Relaxed structures from a DFT study of the etch step (*Si)Si(OH)3 + H2O2(g) → *Si(OH) + Si(OH)4(g) (H2O2 breaking the last Si-Si back bond; once the site has reacted with 2 H2O) on Si(100)-(2×1), with one H on each dimer atom

They can include metastable forms and reference structures, such as a clean host or a free molecule. Learned potentials proposed many of the starting structures, and made any amorphous part.

A slab (H30O5Si56), relaxed in r2SCAN+rVV10 with the first 32 atoms held:
91
Lattice="10.8715 0 0 0 10.8715 0 0 0 27.5" pbc="T T F"
H 0.806 0.806 6.005
H 6.239 0.804 6
H 1.912 1.912 6.005
H 7.35 1.914 6
H 3.524 3.524 6.005
H 8.957 3.522 6
H 4.63 4.63 6.005
H 10.068 4.632 6
H 0.804 6.239 6
H 6.242 6.242 6.005
H 7.348 7.348 6.005
H 1.914 7.35 6
H 3.522 8.957 6
H 8.959 8.959 6.005
H 4.632 10.068 6
H 10.066 10.066 6.005
Si 0 0 6.928
Si 5.436 0 6.928
Si 2.718 2.718 6.928
Si 8.154 2.718 6.928
Si 0 5.436 6.928
Si 5.436 5.436 6.928
Si 2.718 8.154 6.928
Si 8.154 8.154 6.928
Si 4.077 1.359 8.287
Si 9.513 1.359 8.287
Si 1.359 4.077 8.287
Si 6.795 4.077 8.287
Si 4.077 6.795 8.287
Si 9.513 6.795 8.287
Si 1.359 9.513 8.287
Si 6.795 9.513 8.287
Si 8.128 0.023 9.64
Si 0.002 2.732 9.65
Si 5.445 2.695 9.646
Si 8.178 5.411 9.623
Si 2.691 5.457 9.648
Si 0.027 8.119 9.636
Si 5.415 8.169 9.64
Si 2.729 0.009 9.664
Si 4.074 4.085 10.935
Si 6.815 6.789 10.907
Si 9.524 9.51 10.894
Si 1.403 1.428 11.006
Si 9.511 4.07 11.037
Si 6.778 1.353 11.075
Si 1.343 6.775 11.09
Si 4.062 9.504 11.058
Si 5.469 5.417 12.219
Si 8.161 8.159 12.219
Si 0.015 10.859 12.209
Si 8.17 2.715 12.431
Si 2.759 2.825 12.396
Si 10.817 5.418 12.471
Si 2.712 8.144 12.463
Si 5.408 10.853 12.461
Si 9.532 1.216 13.662
Si 6.771 4.139 13.7
Si 4.204 6.742 13.651
Si 9.416 6.867 13.723
Si 6.843 9.415 13.694
Si 1.284 9.575 13.713
Si 4.027 1.406 13.775
Si 1.29 4.033 13.838
H 3.496 5.68 14.41
Si 0.411 2.104 14.895
Si 5.933 7.648 14.939
Si 10.345 8.665 14.917
Si 8.618 10.336 14.914
Si 2.191 0.485 14.953
Si 7.634 5.949 14.951
Si 5.484 2.727 15.06
H 6.432 1.836 15.795
Si 1.52 5.03 15.96
H 4.752 3.525 16.079
O 2.173 6.533 16.229
H 10.852 2.413 16.294
H 7.995 5.565 16.348
H 5.543 8.097 16.305
H 10.715 8.316 16.327
H 8.268 10.736 16.309
H 2.519 0.106 16.359
H 10.269 4.514 16.527
O 10.842 5.281 16.455
H 1.522 7.201 16.476
O 2.347 3.956 16.848
H 3.799 6.377 17.131
H 2.959 4.291 17.534
O 4.656 6.192 17.571
H 5.016 4.448 18.165
O 4.298 5.051 18.405

A slab (H30O5Si56), relaxed in r2SCAN+rVV10 with the first 32 atoms held:
91
Lattice="10.8715 0 0 0 10.8715 0 0 0 27.5" pbc="T T F"
H 0.806 0.806 6.005
H 6.239 0.804 6
H 1.912 1.912 6.005
H 7.35 1.914 6
H 3.524 3.524 6.005
H 8.957 3.522 6
H 4.63 4.63 6.005
H 10.068 4.632 6
H 0.804 6.239 6
H 6.242 6.242 6.005
H 7.348 7.348 6.005
H 1.914 7.35 6
H 3.522 8.957 6
H 8.959 8.959 6.005
H 4.632 10.068 6
H 10.066 10.066 6.005
Si 0 0 6.928
Si 5.436 0 6.928
Si 2.718 2.718 6.928
Si 8.154 2.718 6.928
Si 0 5.436 6.928
Si 5.436 5.436 6.928
Si 2.718 8.154 6.928
Si 8.154 8.154 6.928
Si 4.077 1.359 8.287
Si 9.513 1.359 8.287
Si 1.359 4.077 8.287
Si 6.795 4.077 8.287
Si 4.077 6.795 8.287
Si 9.513 6.795 8.287
Si 1.359 9.513 8.287
Si 6.795 9.513 8.287
Si 8.13 0.022 9.638
Si 5.446 2.694 9.644
Si 8.181 5.41 9.626
Si 2.69 5.458 9.646
Si 0.027 8.118 9.637
Si 5.415 8.169 9.64
Si 2.727 0.012 9.664
Si 0 2.733 9.652
Si 4.072 4.083 10.929
Si 6.817 6.791 10.905
Si 9.525 9.51 10.895
Si 1.399 1.427 11.009
Si 9.516 4.073 11.048
Si 6.78 1.352 11.071
Si 1.341 6.773 11.091
Si 4.059 9.506 11.055
Si 5.468 5.415 12.207
Si 8.165 8.156 12.219
Si 0.017 10.853 12.216
Si 8.167 2.714 12.434
Si 2.759 2.826 12.393
Si 10.827 5.417 12.488
Si 2.705 8.151 12.457
Si 5.411 10.852 12.454
Si 4.195 6.743 13.628
Si 9.521 1.206 13.663
Si 6.757 4.133 13.696
Si 9.426 6.879 13.731
Si 6.852 9.423 13.69
Si 1.269 9.558 13.725
Si 4.031 1.404 13.762
Si 1.317 4.039 13.865
H 3.484 5.693 14.395
Si 2.2 0.471 14.934
Si 0.42 2.095 14.867
Si 7.629 5.948 14.926
Si 5.927 7.649 14.909
Si 8.623 10.327 14.927
Si 10.35 8.654 14.964
Si 5.426 2.77 15.065
H 6.329 1.93 15.905
H 4.617 3.618 15.985
Si 1.483 5.077 16
O 2.149 6.532 16.239
H 0.022 2.399 16.286
H 10.179 4.57 16.313
H 7.957 5.569 16.336
H 5.537 8.053 16.292
H 8.247 10.749 16.308
H 2.525 0.129 16.351
O 10.775 5.32 16.368
H 10.707 8.308 16.364
H 3.028 6.529 16.663
H 1.964 3.146 17.099
O 2.243 4.066 17.071
H 5.381 5.874 17.248
O 4.545 6.15 17.652
H 3.581 4.608 18.153
O 4.317 5.075 18.599

A slab (H30O5Si56), relaxed in r2SCAN+rVV10 with the first 32 atoms held:
91
Lattice="10.8715 0 0 0 10.8715 0 0 0 27.5" pbc="T T F"
H 0.806 0.806 6.005
H 6.239 0.804 6
H 1.912 1.912 6.005
H 7.35 1.914 6
H 3.524 3.524 6.005
H 8.957 3.522 6
H 4.63 4.63 6.005
H 10.068 4.632 6
H 0.804 6.239 6
H 6.242 6.242 6.005
H 7.348 7.348 6.005
H 1.914 7.35 6
H 3.522 8.957 6
H 8.959 8.959 6.005
H 4.632 10.068 6
H 10.066 10.066 6.005
Si 0 0 6.928
Si 5.436 0 6.928
Si 2.718 2.718 6.928
Si 8.154 2.718 6.928
Si 0 5.436 6.928
Si 5.436 5.436 6.928
Si 2.718 8.154 6.928
Si 8.154 8.154 6.928
Si 4.077 1.359 8.287
Si 9.513 1.359 8.287
Si 1.359 4.077 8.287
Si 6.795 4.077 8.287
Si 4.077 6.795 8.287
Si 9.513 6.795 8.287
Si 1.359 9.513 8.287
Si 6.795 9.513 8.287
Si 8.13 0.021 9.639
Si 0 2.735 9.649
Si 5.449 2.692 9.645
Si 8.176 5.414 9.623
Si 2.692 5.456 9.646
Si 0.025 8.12 9.641
Si 5.414 8.169 9.64
Si 2.728 0.007 9.665
Si 4.08 4.087 10.93
Si 6.815 6.792 10.907
Si 9.52 9.513 10.903
Si 1.399 1.427 11.002
Si 9.51 4.073 11.036
Si 6.781 1.348 11.076
Si 1.343 6.773 11.09
Si 4.056 9.495 11.06
Si 5.472 5.418 12.217
Si 8.154 8.16 12.227
Si 0.014 10.866 12.216
Si 8.173 2.716 12.431
Si 2.76 2.828 12.381
Si 10.817 5.419 12.47
Si 2.709 8.133 12.473
Si 5.407 10.844 12.455
Si 9.537 1.23 13.675
Si 6.774 4.136 13.695
Si 4.204 6.731 13.662
Si 9.416 6.869 13.726
Si 6.833 9.414 13.709
Si 1.271 9.565 13.712
Si 4.028 1.403 13.753
Si 1.307 4.039 13.835
H 3.544 5.639 14.422
Si 2.197 0.475 14.932
Si 0.433 2.118 14.9
Si 5.935 7.631 14.949
Si 10.32 8.683 14.92
Si 8.602 10.355 14.917
Si 5.46 2.741 15.046
Si 7.643 5.937 14.951
H 6.366 1.854 15.838
O 2.007 6.786 15.837
Si 1.543 5.216 15.871
H 4.697 3.565 16.023
H 2.532 0.089 16.337
H 0.054 2.432 16.319
H 7.999 5.557 16.349
H 1.41 7.367 16.323
H 5.537 8.02 16.332
H 10.655 8.366 16.344
H 8.253 10.754 16.312
O 10.858 5.324 16.406
H 10.418 4.512 16.67
O 2.513 4.438 16.928
H 2.489 3.466 16.983
H 3.893 1.575 17.569
O 3.187 2.079 17.998
H 3.753 3.823 18.431
O 3.967 2.967 18.844

A slab (H30O5Si56), relaxed in r2SCAN+rVV10 with the first 32 atoms held:
91
Lattice="10.8715 0 0 0 10.8715 0 0 0 27.5" pbc="T T F"
H 0.806 0.806 6.005
H 6.239 0.804 6
H 1.912 1.912 6.005
H 7.35 1.914 6
H 3.524 3.524 6.005
H 8.957 3.522 6
H 4.63 4.63 6.005
H 10.068 4.632 6
H 0.804 6.239 6
H 6.242 6.242 6.005
H 7.348 7.348 6.005
H 1.914 7.35 6
H 3.522 8.957 6
H 8.959 8.959 6.005
H 4.632 10.068 6
H 10.066 10.066 6.005
Si 0 0 6.928
Si 5.436 0 6.928
Si 2.718 2.718 6.928
Si 8.154 2.718 6.928
Si 0 5.436 6.928
Si 5.436 5.436 6.928
Si 2.718 8.154 6.928
Si 8.154 8.154 6.928
Si 4.077 1.359 8.287
Si 9.513 1.359 8.287
Si 1.359 4.077 8.287
Si 6.795 4.077 8.287
Si 4.077 6.795 8.287
Si 9.513 6.795 8.287
Si 1.359 9.513 8.287
Si 6.795 9.513 8.287
Si 8.128 0.024 9.639
Si 0.002 2.732 9.649
Si 5.446 2.695 9.646
Si 8.177 5.412 9.623
Si 2.692 5.457 9.648
Si 0.028 8.119 9.637
Si 5.415 8.168 9.64
Si 2.729 0.008 9.665
Si 4.075 4.086 10.935
Si 6.814 6.789 10.908
Si 9.525 9.511 10.894
Si 1.403 1.428 11.006
Si 9.51 4.07 11.036
Si 6.778 1.353 11.075
Si 1.343 6.775 11.09
Si 4.061 9.502 11.059
Si 5.47 5.417 12.222
Si 8.161 8.16 12.217
Si 0.015 10.86 12.21
Si 8.17 2.716 12.432
Si 2.762 2.825 12.395
Si 10.815 5.418 12.468
Si 2.711 8.143 12.465
Si 5.406 10.854 12.46
Si 9.533 1.219 13.664
Si 6.769 4.137 13.703
Si 4.204 6.741 13.655
Si 9.416 6.868 13.721
Si 6.843 9.416 13.691
Si 1.284 9.576 13.713
Si 4.03 1.409 13.777
Si 1.291 4.031 13.833
H 3.507 5.676 14.42
Si 0.416 2.105 14.897
Si 7.637 5.948 14.949
Si 5.936 7.65 14.938
Si 10.341 8.669 14.913
Si 8.615 10.339 14.913
Si 2.194 0.485 14.952
Si 5.489 2.722 15.068
H 6.446 1.819 15.776
Si 1.522 5.06 15.937
H 4.771 3.513 16.101
O 2.129 6.589 16.175
H 10.862 2.416 16.298
H 7.998 5.567 16.346
H 5.553 8.101 16.305
H 10.705 8.32 16.325
H 8.264 10.734 16.309
H 2.522 0.102 16.358
O 10.841 5.277 16.444
H 1.455 7.241 16.408
H 10.29 4.494 16.523
O 2.393 4.026 16.828
H 3.696 6.497 17.146
H 2.933 4.389 17.56
O 4.52 6.346 17.658
H 4.871 4.729 18.541
O 4.08 5.284 18.56

A slab (H26OSi55), relaxed in r2SCAN+rVV10 with the first 32 atoms held:
82
Lattice="10.8715 0 0 0 10.8715 0 0 0 27.5" pbc="T T F"
H 0.806 0.806 6.005
H 6.239 0.804 6
H 1.912 1.912 6.005
H 7.35 1.914 6
H 3.524 3.524 6.005
H 8.957 3.522 6
H 4.63 4.63 6.005
H 10.068 4.632 6
H 0.804 6.239 6
H 6.242 6.242 6.005
H 7.348 7.348 6.005
H 1.914 7.35 6
H 3.522 8.957 6
H 8.959 8.959 6.005
H 4.632 10.068 6
H 10.066 10.066 6.005
Si 0 0 6.928
Si 5.436 0 6.928
Si 2.718 2.718 6.928
Si 8.154 2.718 6.928
Si 0 5.436 6.928
Si 5.436 5.436 6.928
Si 2.718 8.154 6.928
Si 8.154 8.154 6.928
Si 4.077 1.359 8.287
Si 9.513 1.359 8.287
Si 1.359 4.077 8.287
Si 6.795 4.077 8.287
Si 4.077 6.795 8.287
Si 9.513 6.795 8.287
Si 1.359 9.513 8.287
Si 6.795 9.513 8.287
Si 8.131 0.022 9.64
Si 5.451 2.697 9.646
Si 10.864 2.736 9.648
Si 8.167 5.416 9.634
Si 2.697 5.455 9.644
Si 0.032 8.116 9.639
Si 5.416 8.167 9.641
Si 2.727 0.009 9.654
Si 4.074 4.08 10.934
Si 6.789 6.778 10.931
Si 9.519 9.506 10.894
Si 1.385 1.41 10.985
Si 9.503 4.066 11.047
Si 4.071 9.52 11.045
Si 6.786 1.356 11.077
Si 1.361 6.778 11.088
Si 8.156 8.155 12.217
Si 0.008 10.857 12.212
Si 5.435 5.409 12.262
Si 2.736 2.811 12.356
Si 2.729 8.17 12.446
Si 8.163 2.712 12.458
Si 10.83 5.418 12.462
Si 5.422 10.855 12.46
Si 9.542 1.212 13.682
Si 4.011 1.4 13.742
Si 6.752 4.132 13.731
Si 4.221 6.817 13.676
Si 9.428 6.865 13.707
Si 6.877 9.439 13.704
Si 1.281 9.566 13.702
Si 1.237 3.958 13.819
H 3.445 5.964 14.595
Si 2.199 0.462 14.942
Si 0.419 2.075 14.935
Si 7.659 5.943 14.947
Si 5.987 7.674 14.936
Si 10.367 8.641 14.928
Si 8.65 10.329 14.931
Si 5.345 2.805 15.067
O 1.746 4.914 15.084
H 2.291 4.485 15.751
H 4.461 3.69 15.889
H 6.165 2.009 16.026
H 2.562 0.073 16.338
H 0.038 2.47 16.326
H 8.05 5.577 16.341
H 5.582 8.051 16.322
H 10.748 8.265 16.321
H 8.28 10.731 16.32

A slab (H26OSi55), relaxed in r2SCAN+rVV10 with the first 32 atoms held:
82
Lattice="10.8715 0 0 0 10.8715 0 0 0 27.5" pbc="T T F"
H 0.806 0.806 6.005
H 6.239 0.804 6
H 1.912 1.912 6.005
H 7.35 1.914 6
H 3.524 3.524 6.005
H 8.957 3.522 6
H 4.63 4.63 6.005
H 10.068 4.632 6
H 0.804 6.239 6
H 6.242 6.242 6.005
H 7.348 7.348 6.005
H 1.914 7.35 6
H 3.522 8.957 6
H 8.959 8.959 6.005
H 4.632 10.068 6
H 10.066 10.066 6.005
Si 0 0 6.928
Si 5.436 0 6.928
Si 2.718 2.718 6.928
Si 8.154 2.718 6.928
Si 0 5.436 6.928
Si 5.436 5.436 6.928
Si 2.718 8.154 6.928
Si 8.154 8.154 6.928
Si 4.077 1.359 8.287
Si 9.513 1.359 8.287
Si 1.359 4.077 8.287
Si 6.795 4.077 8.287
Si 4.077 6.795 8.287
Si 9.513 6.795 8.287
Si 1.359 9.513 8.287
Si 6.795 9.513 8.287
Si 8.129 0.024 9.639
Si 5.45 2.696 9.648
Si 10.867 2.732 9.647
Si 8.169 5.414 9.632
Si 2.697 5.455 9.644
Si 0.031 8.119 9.637
Si 5.415 8.166 9.641
Si 2.728 0.01 9.658
Si 4.067 4.075 10.935
Si 6.794 6.78 10.927
Si 9.522 9.509 10.893
Si 1.391 1.416 10.992
Si 9.503 4.064 11.042
Si 6.784 1.355 11.078
Si 1.354 6.773 11.085
Si 4.072 9.517 11.05
Si 8.159 8.159 12.215
Si 0.009 10.859 12.212
Si 5.446 5.396 12.25
Si 2.737 2.815 12.374
Si 2.715 8.17 12.447
Si 8.167 2.712 12.454
Si 10.831 5.41 12.457
Si 5.416 10.859 12.465
Si 4.254 6.835 13.647
Si 9.548 1.22 13.682
Si 6.757 4.126 13.733
Si 9.432 6.867 13.697
Si 6.884 9.449 13.699
Si 1.282 9.576 13.709
Si 4.017 1.408 13.756
Si 1.234 3.965 13.843
H 3.587 5.942 14.626
Si 7.667 5.943 14.94
Si 6.005 7.682 14.933
Si 10.365 8.642 14.925
Si 8.655 10.336 14.929
Si 2.2 0.472 14.951
Si 0.416 2.083 14.952
Si 5.377 2.785 15.083
H 2.241 5.578 15.096
O 1.722 4.77 15.204
H 6.246 1.952 15.965
H 4.527 3.647 15.952
H 2.56 0.073 16.343
H 0.018 2.456 16.34
H 8.056 5.583 16.335
H 5.569 8.052 16.311
H 10.745 8.258 16.316
H 8.284 10.73 16.319

A slab (H26OSi55), relaxed in r2SCAN+rVV10 with the first 32 atoms held:
82
Lattice="10.8715 0 0 0 10.8715 0 0 0 27.5" pbc="T T F"
H 0.806 0.806 6.005
H 6.239 0.804 6
H 1.912 1.912 6.005
H 7.35 1.914 6
H 3.524 3.524 6.005
H 8.957 3.522 6
H 4.63 4.63 6.005
H 10.068 4.632 6
H 0.804 6.239 6
H 6.242 6.242 6.005
H 7.348 7.348 6.005
H 1.914 7.35 6
H 3.522 8.957 6
H 8.959 8.959 6.005
H 4.632 10.068 6
H 10.066 10.066 6.005
Si 0 0 6.928
Si 5.436 0 6.928
Si 2.718 2.718 6.928
Si 8.154 2.718 6.928
Si 0 5.436 6.928
Si 5.436 5.436 6.928
Si 2.718 8.154 6.928
Si 8.154 8.154 6.928
Si 4.077 1.359 8.287
Si 9.513 1.359 8.287
Si 1.359 4.077 8.287
Si 6.795 4.077 8.287
Si 4.077 6.795 8.287
Si 9.513 6.795 8.287
Si 1.359 9.513 8.287
Si 6.795 9.513 8.287
Si 8.129 0.023 9.639
Si 5.451 2.696 9.647
Si 10.866 2.733 9.647
Si 8.167 5.416 9.632
Si 2.697 5.454 9.644
Si 0.031 8.118 9.639
Si 5.415 8.167 9.641
Si 2.728 0.01 9.657
Si 4.074 4.08 10.933
Si 6.791 6.78 10.929
Si 9.521 9.507 10.895
Si 1.389 1.416 10.991
Si 9.5 4.064 11.042
Si 4.069 9.516 11.048
Si 6.785 1.354 11.078
Si 1.36 6.776 11.087
Si 8.156 8.158 12.217
Si 0.011 10.857 12.214
Si 5.438 5.409 12.257
Si 2.739 2.818 12.366
Si 8.164 2.712 12.456
Si 10.823 5.417 12.451
Si 2.729 8.163 12.451
Si 5.42 10.853 12.461
Si 9.542 1.215 13.683
Si 4.014 1.403 13.744
Si 6.754 4.131 13.729
Si 4.221 6.804 13.678
Si 9.428 6.867 13.701
Si 6.875 9.439 13.704
Si 1.283 9.564 13.702
Si 1.225 3.968 13.82
H 3.464 5.931 14.597
Si 2.203 0.459 14.94
Si 0.425 2.075 14.937
Si 7.661 5.944 14.942
Si 5.985 7.671 14.935
Si 10.368 8.638 14.925
Si 8.651 10.328 14.93
Si 5.361 2.794 15.068
O 1.697 4.957 15.076
H 2.122 4.529 15.825
H 4.49 3.667 15.914
H 6.2 1.982 15.998
H 2.565 0.075 16.337
H 0.048 2.467 16.33
H 8.055 5.578 16.335
H 5.583 8.05 16.322
H 10.746 8.259 16.318
H 8.283 10.728 16.32
